Relaxed structures from a DFT study of these cases:
- C on Si's site with added H near the interface of SiO2 on the polar faces of 4H-SiC
- C on Si's site near the interface of SiO2 on the polar faces of 4H-SiC

They can include metastable forms and reference structures, such as a clean host or a free molecule. Learned potentials proposed many of the starting structures, and made any amorphous part.

A periodic cell (C92H9O63Si119, net moment 1 μB), relaxed in r2SCAN:
283
Lattice="11.0972 0 0 -0.4268 11.089 0 -0.8096 0.6209 25.9901" pbc="T T T"
C 4.057 4.63 0.501
C 4.928 1.629 0.642
C 3.165 7.621 0.621
C 7.956 1.037 0.731
C 0.967 5.297 0.722
C 6.153 6.859 0.695
C 8.271 9.023 0.697
C 10.846 0.108 0.757
C 1.882 2.378 0.753
C 10.008 3.047 0.779
C 7.028 3.885 0.773
C 9.178 6.062 0.808
C 0.178 8.285 0.796
C 5.299 9.811 0.777
C 2.313 10.556 0.752
Si 3.622 2.893 1.229
Si 2.749 5.848 1.165
Si 6.591 2.171 1.344
Si 5.734 5.125 1.29
Si 7.849 7.317 1.346
Si 4.872 8.08 1.327
Si 1.891 8.814 1.336
Si 7.028 10.317 1.265
Si 1.455 0.657 1.373
Si 0.6 3.574 1.377
Si 8.733 4.313 1.385
Si -0.23 6.581 1.429
Si 9.978 9.495 1.371
Si 4.029 11.038 1.356
Si 9.628 1.361 1.489
C 2.746 5.838 3.121
C 6.59 2.147 3.232
C 3.616 2.893 3.158
C 5.724 5.107 3.191
C 7.87 7.314 3.229
C 4.873 8.067 3.212
C 1.9 8.801 3.225
C 7.029 10.308 3.187
C 4.03 11.031 3.236
C 1.463 0.665 3.254
C 9.596 1.384 3.325
C 0.613 3.604 3.257
C 8.73 4.352 3.258
C -0.227 6.567 3.283
C 9.994 9.517 3.253
Si 5.305 3.382 3.841
Si 2.335 4.12 3.816
Si 4.444 6.336 3.82
Si 1.491 7.067 3.846
Si 6.586 8.567 3.832
Si 6.166 0.425 3.858
Si 3.18 1.174 3.852
Si 0.204 1.891 3.916
Si 8.293 2.629 3.889
Si 10.439 4.839 3.888
Si 7.433 5.59 3.852
Si 9.576 7.8 3.883
Si 3.602 9.302 3.86
Si 0.614 10.023 3.873
Si 8.72 10.748 3.894
C 5.309 3.376 5.745
C 2.337 4.118 5.729
C 7.437 5.592 5.745
C 4.449 6.338 5.726
C 1.487 7.069 5.743
C 6.585 8.562 5.733
C 6.165 0.414 5.752
C 3.18 1.168 5.756
C 0.194 1.892 5.793
C 8.291 2.629 5.772
C 10.436 4.845 5.768
C 9.579 7.805 5.766
C 3.603 9.299 5.755
C 0.616 10.027 5.766
C 8.718 10.753 5.776
Si 1.477 0.665 6.401
Si 9.572 1.393 6.391
Si 6.582 2.133 6.383
Si 3.608 2.888 6.386
Si 0.633 3.623 6.381
Si 8.722 4.36 6.378
Si 5.726 5.107 6.364
Si 2.756 5.837 6.376
Si -0.224 6.575 6.37
Si 7.859 7.324 6.362
Si 4.88 8.062 6.37
Si 1.901 8.796 6.382
Si 10.006 9.531 6.394
Si 7.009 10.275 6.395
Si 4.033 11.021 6.39
C 5.724 5.109 8.25
C -0.223 6.58 8.248
C 7.856 7.334 8.239
C 1.477 0.67 8.291
C 9.569 1.392 8.268
C 6.579 2.122 8.271
C 3.611 2.882 8.287
C 0.635 3.623 8.26
C 8.723 4.361 8.259
C 2.751 5.833 8.27
C 4.879 8.059 8.267
C 1.898 8.798 8.268
C 10.008 9.539 8.278
C 7.009 10.277 8.287
C 4.033 11.017 8.289
Si 9.151 6.12 8.842
Si 7.868 0.907 8.933
Si 4.879 1.648 8.947
Si 1.906 2.401 8.927
Si 10.028 3.111 8.863
Si 6.988 3.854 8.853
Si 4.03 4.607 8.92
Si 1.044 5.343 8.907
Si 6.161 6.83 8.898
Si 3.171 7.559 8.901
Si 0.192 8.301 8.896
Si 8.295 9.047 8.899
Si 5.307 9.779 8.929
Si 2.329 10.52 8.916
Si -0.666 11.27 8.909
C 10.033 3.107 10.729
C 6.98 3.841 10.707
C 9.143 6.138 10.699
C 1.905 2.415 10.834
C 4.037 4.609 10.829
C 1.037 5.339 10.813
C 6.163 6.835 10.801
C 3.159 7.554 10.789
C 0.186 8.298 10.783
C 8.308 9.053 10.787
C 5.312 9.769 10.839
C 2.328 10.521 10.806
C -0.664 11.287 10.8
C 7.874 0.9 10.861
C 4.879 1.643 10.88
Si 8.717 4.372 11.131
Si 1.479 0.68 11.415
Si 5.772 5.094 11.408
Si 2.748 5.834 11.448
Si -0.263 6.565 11.396
Si 7.871 7.342 11.42
Si 4.851 8.04 11.441
Si 1.885 8.794 11.414
Si 10.024 9.556 11.392
Si 9.586 1.432 11.464
Si 6.605 2.148 11.475
Si 3.602 2.9 11.508
Si 0.596 3.624 11.464
Si 7.033 10.237 11.472
Si 4.027 10.986 11.491
C 8.711 4.402 12.86
C 1.498 0.691 13.273
C 5.816 5.08 13.291
C -0.273 6.533 13.295
C 4.708 7.984 13.313
C 1.845 8.792 13.289
C 10.057 9.593 13.255
C 9.596 1.487 13.436
C 6.635 2.128 13.413
C 0.556 3.631 13.419
C 2.753 5.826 13.352
C 7.921 7.446 13.35
C 7.121 10.136 13.395
C 4.032 10.951 13.415
C 3.592 2.917 13.471
H 5.7 8.296 13.689
Si 8.35 2.91 13.905
Si 10.192 4.813 13.871
Si 7.616 5.518 13.861
Si 4.504 6.266 13.918
Si 1.424 7.061 13.897
Si 9.676 7.856 13.85
Si 0.637 10.063 13.886
Si 8.798 10.81 13.938
Si 3.188 1.144 13.973
Si 0.24 1.886 14.003
Si 5.361 3.393 13.981
C 7.266 8.697 14.004
Si 3.503 9.193 14.024
Si 5.77 11.421 14.003
Si 2.237 4.183 14.051
C 8.721 4.439 15.183
H 1.275 7.127 15.345
O 7.185 8.632 15.404
O 9.698 7.997 15.487
O 0.698 10.225 15.535
O 6.061 0.382 15.611
O 2.98 1.037 15.607
O 5.514 3.616 15.613
O 4.761 6.156 15.552
O 8.864 10.586 15.579
O 0.449 1.672 15.665
O 1.992 4.474 15.67
O 3.311 8.929 15.651
Si 8.638 9.061 16.11
Si 1.552 0.556 16.23
H 8.714 4.469 16.269
Si 5.176 4.915 16.524
H 10.405 1.736 17.103
Si 2.396 5.124 17.109
O 2.437 6.741 17.115
Si 3.078 8.237 17.112
Si 6.23 0.725 17.165
O 7.452 1.77 17.312
O 3.877 4.561 17.421
O 6.269 5.293 17.65
O 8.753 8.955 17.687
O 4.89 1.429 17.76
O 4.548 8.177 17.777
O 1.238 11.509 17.831
O 6.105 10.389 17.889
O 10.017 1.518 17.962
O 2.097 9.103 18.072
O 1.499 4.566 18.336
Si 8.606 2.146 18.382
O 8.725 3.769 18.504
Si 5.581 9.051 18.644
O 8.961 6.476 18.682
Si 8.396 7.979 18.924
Si 1.487 10.326 18.942
O 6.785 8.047 19.039
Si 4.567 2.204 19.153
Si 5.888 5.033 19.246
O 3.006 2.596 19.291
O 5.508 3.472 19.4
Si 8.71 5.071 19.471
O 0.068 10.022 19.643
Si 1.888 3.693 19.661
H 4.834 5.917 19.732
O 8.151 1.454 19.775
O 4.85 9.537 19.987
O 7.237 5.23 20.124
O 0.536 2.981 20.204
O 2.51 10.666 20.173
O 4.98 1.154 20.303
O 9.053 8.587 20.255
O 9.81 4.86 20.629
Si 4.063 10.755 20.677
Si 10.092 9.693 20.806
O 2.434 4.648 20.883
Si 8.664 1.164 21.275
Si -0.514 3.596 21.291
O 9.247 10.983 21.301
O 9.52 2.472 21.725
O 1.05 6.699 21.75
O -0.234 9.025 22.066
O 7.348 0.928 22.211
Si 1.649 5.248 22.175
O 4.523 10.655 22.228
O 0.406 4.219 22.495
Si 0.191 7.638 22.752
Si 5.621 11.52 23.069
O 9.961 6.796 23.197
O 2.527 5.512 23.51
O 5.214 1.568 23.826
O 1.137 7.918 24.042
O 8.829 4.459 24.095
O 4.105 3.699 24.22
O 9.76 2.03 24.313
O 5.078 5.987 24.308
O 3.932 8.178 24.265
O 6.673 8.245 24.275
O 2.384 10.114 24.33
O 8.706 10.372 24.329
O 6.159 10.654 24.31
O -0.004 11.236 24.327
O 2.617 1.582 24.363
Si 9.587 5.876 24.467
Si 3.676 5.175 24.606
Si 4.071 2.202 24.747
Si 5.317 7.51 24.817
Si 2.437 8.559 24.762
Si 7.314 9.668 24.834
Si 1.495 11.317 24.899
Si 9.629 11.624 24.883
Si 8.793 3.121 25.041
O 7.44 2.14 25.322
O -0.097 5.663 25.281
O 8.544 6.763 25.349
H 0.991 3.011 25.648
H 6.25 4.493 25.668
H -0.652 8.859 25.691
H 4.457 10.443 25.675

A periodic cell (C92H9O63Si119, net moment 1 μB), relaxed in r2SCAN:
283
Lattice="11.0972 0 0 -0.4268 11.089 0 -0.8096 0.6209 25.9901" pbc="T T T"
C 4.058 4.632 0.5
C 4.933 1.631 0.644
C 3.167 7.621 0.621
C 7.96 1.038 0.736
C 0.97 5.298 0.726
C 6.155 6.859 0.696
C 8.272 9.025 0.696
C 10.848 0.109 0.76
C 1.884 2.38 0.757
C 10.012 3.048 0.783
C 7.032 3.887 0.776
C 9.182 6.064 0.811
C 0.18 8.285 0.8
C 5.303 9.811 0.779
C 2.316 10.557 0.754
Si 3.625 2.896 1.23
Si 2.752 5.849 1.169
Si 6.596 2.172 1.348
Si 5.736 5.126 1.291
Si 7.851 7.317 1.348
Si 4.875 8.08 1.328
Si 1.893 8.814 1.337
Si 7.032 10.318 1.27
Si 1.457 0.659 1.374
Si 0.603 3.576 1.382
Si 8.736 4.314 1.39
Si -0.228 6.581 1.434
Si 9.979 9.496 1.373
Si 4.034 11.039 1.357
Si 9.631 1.363 1.494
C 2.749 5.838 3.128
C 6.595 2.149 3.237
C 3.62 2.896 3.161
C 5.729 5.107 3.194
C 7.875 7.314 3.233
C 4.878 8.066 3.215
C 1.904 8.799 3.226
C 7.033 10.308 3.194
C 4.036 11.032 3.236
C 1.467 0.666 3.255
C 9.6 1.387 3.331
C 0.616 3.606 3.262
C 8.734 4.353 3.266
C -0.224 6.566 3.288
C 9.997 9.517 3.256
Si 3.185 1.174 3.85
Si 5.311 3.384 3.844
Si 2.337 4.119 3.822
Si 4.45 6.334 3.825
Si 6.593 8.565 3.838
Si 6.171 0.428 3.862
Si 0.208 1.893 3.921
Si 8.298 2.631 3.897
Si 10.443 4.84 3.897
Si 7.438 5.59 3.859
Si 1.493 7.067 3.851
Si 9.58 7.8 3.888
Si 3.607 9.302 3.859
Si 0.618 10.023 3.871
Si 8.726 10.751 3.9
C 5.316 3.377 5.748
C 2.336 4.115 5.737
C 4.457 6.333 5.733
C 6.595 8.559 5.74
C 6.173 0.421 5.758
C 3.187 1.167 5.75
C 0.199 1.893 5.798
C 8.298 2.633 5.785
C 10.438 4.844 5.782
C 7.444 5.591 5.756
C 1.486 7.066 5.75
C 9.584 7.803 5.771
C 3.609 9.299 5.752
C 0.623 10.026 5.761
C 8.726 10.759 5.784
Si 1.486 0.663 6.393
Si 9.58 1.401 6.405
Si 6.588 2.142 6.397
Si 3.614 2.886 6.382
Si 0.631 3.62 6.396
Si 8.726 4.361 6.397
Si 5.735 5.102 6.379
Si 2.76 5.836 6.377
Si -0.227 6.573 6.387
Si 7.87 7.319 6.378
Si 4.886 8.061 6.369
Si 1.906 8.795 6.38
Si 10.015 9.53 6.39
Si 7.016 10.277 6.393
Si 4.039 11.022 6.387
C 1.488 0.665 8.277
C 9.58 1.405 8.291
C 6.591 2.138 8.295
C 3.618 2.879 8.277
C 0.629 3.619 8.287
C 8.729 4.362 8.287
C 5.74 5.1 8.273
C 2.756 5.832 8.264
C -0.232 6.572 8.275
C 7.872 7.323 8.263
C 4.884 8.06 8.255
C 1.904 8.794 8.262
C 10.019 9.536 8.269
C 7.015 10.278 8.278
C 4.041 11.019 8.281
Si 7.873 0.905 8.929
Si 4.887 1.648 8.944
Si 1.918 2.391 8.913
Si 10.014 3.13 8.916
Si 7.02 3.864 8.911
Si 4.03 4.603 8.91
Si 1.053 5.344 8.911
Si 9.148 6.094 8.904
Si 6.159 6.837 8.9
Si 3.181 7.559 8.901
Si 0.201 8.297 8.896
Si 8.304 9.053 8.886
Si 5.31 9.775 8.923
Si 2.339 10.515 8.907
Si -0.65 11.264 8.894
C 7.884 0.901 10.844
C 1.929 2.394 10.809
C 10.017 3.131 10.828
C 7.025 3.857 10.809
C 4.03 4.604 10.804
C 1.048 5.336 10.81
C 9.136 6.098 10.811
C 6.16 6.845 10.78
C 3.176 7.557 10.776
C 0.197 8.287 10.784
C 8.318 9.069 10.758
C 5.316 9.773 10.817
C 2.341 10.513 10.792
C -0.639 11.271 10.775
C 4.891 1.644 10.874
Si 1.5 0.664 11.398
Si 9.608 1.389 11.427
Si 0.647 3.608 11.43
Si 8.723 4.369 11.407
Si 5.74 5.119 11.385
Si 2.759 5.85 11.44
Si -0.241 6.562 11.409
Si 7.852 7.379 11.393
Si 1.908 8.785 11.413
Si 10.035 9.543 11.376
Si 7.024 10.243 11.446
Si 6.613 2.134 11.471
Si 3.618 2.9 11.496
Si 4.872 8.054 11.501
Si 4.038 10.978 11.481
C 5.727 5.121 13.228
C 10.073 9.56 13.236
C 1.515 0.674 13.254
C 9.646 1.403 13.347
C 0.646 3.583 13.335
C 8.628 4.502 13.319
C 2.742 5.836 13.336
C -0.25 6.536 13.323
C 7.868 7.546 13.269
C 4.788 8.019 13.31
C 1.874 8.799 13.283
C 6.638 2.105 13.418
C 7.098 10.164 13.352
C 4.032 10.953 13.394
C 3.626 2.913 13.466
Si 10.451 4.793 13.844
Si 7.329 5.828 13.838
Si 9.632 7.844 13.83
Si 8.376 2.632 13.875
Si 4.481 6.361 13.884
Si 1.457 7.09 13.901
C 7.176 8.743 13.932
Si 0.656 10.044 13.873
Si 8.796 10.748 13.892
Si 3.204 1.133 13.96
Si 0.269 1.858 13.97
Si 5.385 3.43 13.963
Si 2.292 4.185 14.026
Si 3.587 9.159 14.002
Si 5.751 11.391 13.983
C 9.162 3.967 14.882
H 7.334 5.861 15.313
H 1.293 7.148 15.347
O 7.088 8.659 15.341
O 4.678 6.15 15.523
O 9.602 7.956 15.465
O 0.691 10.216 15.521
O 8.838 10.564 15.535
O 2.98 1.033 15.591
O 0.45 1.663 15.63
O 5.606 3.665 15.582
O 1.96 4.473 15.635
O 3.313 8.916 15.636
O 5.632 11.449 15.592
H 8.61 4.487 15.657
Si 8.541 9.044 16.059
Si 1.553 0.546 16.209
Si 5.173 4.946 16.489
Si 6.223 0.706 17.144
H 10.411 1.75 17.082
Si 2.398 5.109 17.08
O 2.434 6.726 17.118
Si 3.078 8.226 17.092
O 7.456 1.743 17.278
O 3.875 4.515 17.36
O 6.237 5.338 17.638
O 8.674 8.951 17.639
O 4.889 1.431 17.726
O 4.539 8.158 17.778
O 1.235 11.508 17.811
O 10.02 1.53 17.939
O 6.083 10.377 17.886
O 2.098 9.1 18.052
Si 8.602 2.155 18.345
O 1.505 4.544 18.309
O 8.705 3.784 18.414
O 8.951 6.479 18.637
Si 5.565 9.037 18.645
Si 8.374 7.976 18.891
Si 1.49 10.324 18.92
Si 4.575 2.202 19.122
O 6.767 8.036 19.053
Si 5.88 5.037 19.229
O 3.016 2.592 19.284
O 5.517 3.47 19.36
Si 8.705 5.066 19.412
Si 1.893 3.686 19.643
O 0.072 10.024 19.627
H 4.821 5.899 19.745
O 8.153 1.493 19.754
O 4.839 9.524 19.99
O 7.242 5.221 20.089
O 0.546 2.967 20.19
O 9.061 8.585 20.207
O 2.512 10.677 20.151
O 4.998 1.147 20.266
O 9.81 4.835 20.564
Si 4.063 10.76 20.66
Si 10.086 9.691 20.778
O 2.429 4.653 20.863
Si 8.661 1.173 21.251
Si -0.513 3.591 21.262
O 9.23 10.979 21.262
O 9.529 2.467 21.717
O 1.05 6.708 21.74
O -0.254 9.024 22.048
O 7.346 0.936 22.19
Si 1.645 5.253 22.158
O 4.515 10.677 22.215
O 0.394 4.231 22.467
Si 0.187 7.644 22.742
Si 5.622 11.528 23.056
O 9.965 6.795 23.196
O 2.523 5.507 23.497
O 5.223 1.574 23.827
O 1.136 7.929 24.031
O 8.833 4.461 24.1
O 4.105 3.7 24.221
O 9.765 2.033 24.315
O 5.074 5.989 24.306
O 3.932 8.18 24.265
O 6.674 8.245 24.278
O 2.39 10.118 24.333
O 8.709 10.375 24.33
O 6.163 10.654 24.292
O -0.001 11.238 24.33
O 2.622 1.583 24.365
Si 9.592 5.879 24.469
Si 3.671 5.177 24.6
Si 4.077 2.204 24.748
Si 5.317 7.511 24.817
Si 2.437 8.561 24.759
Si 7.313 9.671 24.831
Si 1.499 11.319 24.902
Si 9.631 11.626 24.884
Si 8.798 3.122 25.045
O 7.445 2.139 25.326
O -0.091 5.668 25.284
O 8.55 6.764 25.352
H 0.993 3.015 25.651
H 6.255 4.495 25.671
H -0.651 8.857 25.695
H 4.465 10.443 25.676

A periodic cell (C92H9O63Si119, charge +1), relaxed in r2SCAN:
283
Lattice="11.0972 0 0 -0.4268 11.089 0 -0.8096 0.6209 25.9901" pbc="T T T"
C 4.059 4.631 0.5
C 4.929 1.631 0.642
C 3.168 7.621 0.62
C 7.957 1.038 0.73
C 0.969 5.298 0.721
C 6.155 6.86 0.694
C 8.274 9.023 0.697
C 10.848 0.109 0.756
C 1.884 2.379 0.753
C 10.01 3.048 0.778
C 7.03 3.886 0.772
C 9.181 6.063 0.808
C 0.18 8.286 0.796
C 5.3 9.812 0.777
C 2.315 10.557 0.751
Si 3.624 2.895 1.226
Si 2.751 5.85 1.161
Si 6.593 2.172 1.341
Si 5.736 5.127 1.287
Si 7.851 7.317 1.344
Si 4.874 8.081 1.324
Si 1.893 8.815 1.333
Si 7.03 10.318 1.261
Si 1.457 0.658 1.369
Si 0.602 3.575 1.374
Si 8.735 4.314 1.382
Si -0.228 6.582 1.426
Si 9.98 9.496 1.368
Si 4.03 11.039 1.353
Si 9.63 1.362 1.486
C 2.748 5.839 3.122
C 6.592 2.148 3.232
C 3.618 2.895 3.159
C 5.726 5.108 3.192
C 7.873 7.315 3.23
C 4.875 8.068 3.212
C 1.903 8.802 3.225
C 7.031 10.309 3.186
C 4.032 11.033 3.236
C 1.466 0.666 3.253
C 9.598 1.386 3.325
C 0.615 3.606 3.257
C 8.732 4.353 3.259
C -0.225 6.568 3.283
C 9.997 9.519 3.253
Si 3.182 1.175 3.848
Si 5.307 3.384 3.836
Si 2.337 4.121 3.813
Si 7.435 5.591 3.847
Si 4.446 6.337 3.816
Si 1.494 7.068 3.842
Si 6.589 8.568 3.827
Si 6.168 0.426 3.852
Si 0.207 1.892 3.912
Si 8.295 2.63 3.884
Si 10.442 4.841 3.884
Si 9.579 7.801 3.878
Si 3.604 9.303 3.855
Si 0.617 10.024 3.868
Si 8.723 10.749 3.889
C 5.312 3.378 5.745
C 2.339 4.12 5.731
C 7.439 5.593 5.745
C 4.451 6.339 5.727
C 1.489 7.07 5.744
C 6.587 8.563 5.733
C 6.167 0.416 5.752
C 3.183 1.17 5.757
C 0.196 1.894 5.793
C 8.294 2.631 5.772
C 10.438 4.847 5.769
C 9.582 7.806 5.766
C 3.606 9.301 5.756
C 0.62 10.029 5.766
C 8.721 10.755 5.776
Si 1.48 0.667 6.395
Si 9.575 1.395 6.384
Si 6.584 2.135 6.377
Si 3.611 2.89 6.381
Si 0.635 3.625 6.376
Si 8.724 4.361 6.372
Si 5.728 5.108 6.358
Si 2.758 5.838 6.371
Si -0.221 6.576 6.364
Si 7.862 7.325 6.353
Si 4.882 8.063 6.364
Si 1.904 8.797 6.376
Si 10.01 9.533 6.385
Si 7.012 10.277 6.385
Si 4.035 11.023 6.383
C -0.221 6.582 8.249
C 7.859 7.335 8.237
C 1.481 0.672 8.292
C 9.571 1.394 8.268
C 6.582 2.124 8.272
C 3.613 2.885 8.289
C 0.636 3.625 8.262
C 8.725 4.362 8.26
C 5.727 5.11 8.252
C 2.753 5.835 8.273
C 4.882 8.061 8.269
C 1.902 8.799 8.27
C 10.013 9.542 8.274
C 7.012 10.278 8.285
C 4.036 11.019 8.29
Si 6.99 3.855 8.848
Si 9.153 6.12 8.832
Si 7.87 0.91 8.922
Si 4.881 1.65 8.942
Si 1.909 2.404 8.922
Si 10.03 3.113 8.857
Si 4.032 4.608 8.916
Si 1.046 5.345 8.901
Si 6.163 6.831 8.887
Si 3.174 7.56 8.897
Si 0.195 8.304 8.887
Si 8.302 9.05 8.88
Si 5.309 9.781 8.918
Si 2.332 10.522 8.911
Si -0.661 11.273 8.901
C 10.032 3.11 10.732
C 6.981 3.84 10.71
C 9.143 6.139 10.698
C 1.907 2.419 10.835
C 4.039 4.612 10.833
C 1.037 5.342 10.816
C 6.165 6.835 10.803
C 3.163 7.556 10.795
C 0.189 8.301 10.784
C 8.318 9.056 10.774
C 5.315 9.771 10.84
C 2.332 10.523 10.808
C -0.659 11.29 10.801
C 7.876 0.899 10.861
C 4.88 1.645 10.882
Si 8.715 4.372 11.129
Si 1.485 0.685 11.409
Si 5.774 5.093 11.404
Si 2.748 5.836 11.445
Si -0.263 6.568 11.383
Si 7.873 7.35 11.381
Si 4.855 8.042 11.434
Si 1.889 8.798 11.409
Si 10.031 9.56 11.379
Si 7.039 10.232 11.437
Si 9.588 1.433 11.451
Si 6.604 2.147 11.471
Si 3.604 2.903 11.506
Si 0.596 3.626 11.459
Si 4.029 10.99 11.486
C 8.707 4.404 12.862
C 1.504 0.695 13.271
C 5.819 5.086 13.294
C -0.295 6.537 13.29
C 7.88 7.478 13.337
C 4.702 7.983 13.32
C 1.843 8.793 13.288
C 10.062 9.598 13.259
C 9.589 1.483 13.436
C 6.637 2.123 13.421
C 0.549 3.633 13.419
C 2.744 5.83 13.355
C 7.117 10.089 13.38
C 4.042 10.948 13.418
C 3.594 2.922 13.476
H 5.648 8.3 13.746
Si 8.345 2.909 13.911
Si 10.188 4.808 13.875
Si 7.615 5.495 13.881
Si 4.495 6.259 13.929
Si 1.417 7.067 13.901
Si 9.701 7.874 13.862
Si 0.649 10.073 13.886
Si 6.191 0.344 14.024
Si 3.193 1.149 13.979
Si 0.248 1.887 14.007
Si 5.36 3.394 13.992
C 7.292 8.7 13.973
Si 3.492 9.198 14.036
Si 8.825 10.818 13.952
Si 2.232 4.183 14.059
C 8.722 4.437 15.193
H 1.251 7.133 15.347
O 7.214 8.645 15.316
O 9.684 7.992 15.497
O 0.686 10.228 15.535
O 2.982 1.027 15.609
O 5.52 3.623 15.619
O 4.772 6.162 15.555
O 8.853 10.586 15.59
O 5.652 11.442 15.626
O 0.454 1.674 15.664
O 1.979 4.478 15.672
O 3.306 8.93 15.655
Si 8.657 9.071 16.135
Si 1.553 0.556 16.239
H 8.713 4.465 16.28
Si 5.173 4.918 16.537
H 10.426 1.782 17.137
Si 2.384 5.125 17.116
O 2.428 6.743 17.105
Si 3.071 8.237 17.124
Si 6.233 0.709 17.186
O 7.454 1.755 17.315
O 3.868 4.562 17.415
O 6.264 5.3 17.659
O 8.7 8.937 17.696
O 4.886 1.409 17.763
O 4.547 8.171 17.773
O 1.233 11.506 17.836
O 6.109 10.366 17.895
O 10.012 1.506 17.966
O 2.095 9.107 18.077
O 1.489 4.566 18.339
Si 8.603 2.139 18.393
O 8.721 3.763 18.5
O 8.946 6.468 18.688
Si 5.565 9.042 18.666
Si 8.37 7.96 18.957
Si 1.476 10.325 18.955
O 6.762 8.032 19.069
Si 4.559 2.195 19.153
O 3 2.596 19.276
Si 5.885 5.023 19.259
O 5.509 3.459 19.381
Si 8.708 5.058 19.479
O 0.049 10.013 19.633
Si 1.884 3.689 19.665
H 4.827 5.901 19.747
O 8.144 1.444 19.779
O 4.817 9.534 19.99
O 7.235 5.215 20.132
O 0.533 2.974 20.203
O 2.49 10.669 20.189
O 4.965 1.15 20.307
O 9.043 8.586 20.263
O 9.814 4.854 20.627
Si 4.044 10.756 20.694
Si 10.088 9.691 20.815
O 2.435 4.643 20.881
Si 8.659 1.16 21.284
Si -0.512 3.589 21.297
O 9.245 10.98 21.303
O 9.515 2.47 21.723
O 1.049 6.694 21.747
O -0.229 9.021 22.063
O 7.343 0.923 22.212
Si 1.651 5.246 22.177
O 4.518 10.652 22.237
O 0.409 4.213 22.496
Si 0.194 7.633 22.753
Si 5.619 11.518 23.078
O 9.963 6.795 23.196
O 2.53 5.514 23.508
O 5.214 1.569 23.829
O 1.141 7.916 24.041
O 8.831 4.459 24.093
O 4.105 3.699 24.219
O 9.761 2.03 24.311
O 5.081 5.987 24.308
O 3.936 8.18 24.263
O 6.677 8.244 24.273
O 2.386 10.115 24.328
O 8.707 10.373 24.327
O 6.159 10.652 24.316
O -0.003 11.235 24.326
O 2.616 1.583 24.362
Si 9.588 5.877 24.467
Si 3.679 5.176 24.604
Si 4.069 2.204 24.747
Si 5.321 7.511 24.815
Si 2.441 8.559 24.76
Si 7.317 9.666 24.834
Si 1.496 11.317 24.897
Si 9.63 11.624 24.881
Si 8.795 3.121 25.039
O 7.441 2.14 25.322
O -0.095 5.664 25.28
O 8.547 6.764 25.349
H 0.993 3.013 25.647
H 6.252 4.495 25.668
H -0.649 8.859 25.691
H 4.457 10.443 25.675
